Relaxed surfaces of Ti2NbGe2 (P4/mbm)

Miller indices refer to the conventional cell with roughly a = 6.9 Å, c = 3.5 Å. A slab's termination, or an adsorbate's site, needn't be the most stable one. Unless it was free, the lattice is the bulk crystal's, which may come from another functional.

A (221) slab with O added as an adsorbate (16 Ge, 8 Nb, 1 O and 16 Ti atoms), relaxed in r2SCAN with the first 22 atoms held:
41
Lattice="9.6475 0 0 4.8237 8.4533 0 0 0 22.7026" pbc="T T F"
Ge 7.16 1.934 6.028
Ti 5.552 3.917 6.568
Ti 11.995 8.005 6.923
Ge 10.782 5.634 7.046
Ge 3.667 5.687 6.968
Nb 4.817 1.525 7.226
Nb 9.483 1.901 7.343
Ge 2.277 0.719 7.625
Ti 2.602 3.331 7.674
Ge 7.28 5.101 8.061
Ti 5.53 7.042 8.226
Ti 8.919 7.133 8.158
Ti 7.209 2.517 8.754
Nb 9.677 4.287 9.013
Ge 5.958 0.118 9.148
Ge 8.518 0.165 9.067
Nb 4.828 4.353 9.14
Ti 12.095 6.229 9.472
Ge 7.245 7.906 10.032
Ti 4.032 1.573 10.111
Ti 10.439 1.571 10.091
Ge 2.402 3.691 10.171
Ti 7.219 5.379 10.704
Ge 8.511 3.042 11.044
Ge 5.959 2.969 11.139
Nb 4.823 7.238 11.084
Nb 9.623 7.277 11.167
Ti 7.278 0.62 11.422
Ti 10.368 4.469 12.048
Ti 4.091 4.55 11.957
Ge 12.027 6.508 12.179
Ge 2.552 2.428 12.457
Ti 7.009 8.229 12.67
Nb 4.962 1.172 12.797
Nb 9.643 1.662 12.967
Ge 6.014 5.725 13.119
Ge 8.519 5.957 13.17
Ti 7.365 3.489 13.305
Ti 13.955 7.615 13.795
O 0.996 0.223 14.119
Ge 7.283 1.02 14.092

A (221) slab (16 Ge, 8 Nb and 16 Ti atoms), relaxed in r2SCAN with the first 22 atoms held:
40
Lattice="9.6475 0 0 4.8237 8.4533 0 0 0 22.7026" pbc="T T F"
Ge 7.16 1.934 6.028
Ti 5.552 3.917 6.568
Ti 11.995 8.005 6.923
Ge 10.782 5.634 7.046
Ge 3.667 5.687 6.968
Nb 4.817 1.525 7.226
Nb 9.483 1.901 7.343
Ge 2.277 0.719 7.625
Ti 2.602 3.331 7.674
Ge 7.28 5.101 8.061
Ti 5.53 7.042 8.226
Ti 8.919 7.133 8.158
Ti 7.209 2.517 8.754
Nb 9.677 4.287 9.013
Ge 5.958 0.118 9.148
Ge 8.518 0.165 9.067
Nb 4.828 4.353 9.14
Ti 12.095 6.229 9.472
Ge 7.245 7.906 10.032
Ti 4.032 1.573 10.111
Ti 10.439 1.571 10.091
Ge 2.402 3.691 10.171
Ti 7.202 5.369 10.731
Ge 5.953 2.981 11.14
Ge 8.513 3.026 11.054
Nb 4.818 7.245 11.064
Nb 9.62 7.308 11.185
Ti 7.26 0.627 11.45
Ti 10.376 4.464 12.044
Ti 4.115 4.556 11.979
Ge 12.015 6.494 12.142
Ti 7.041 8.266 12.529
Ge 2.547 2.423 12.575
Nb 4.992 1.232 12.857
Nb 9.654 1.619 12.976
Ge 5.98 5.91 13.235
Ge 8.516 5.968 13.157
Ti 7.308 3.593 13.282
Ti 13.741 7.679 13.635
Ge 7.314 1.212 14.174
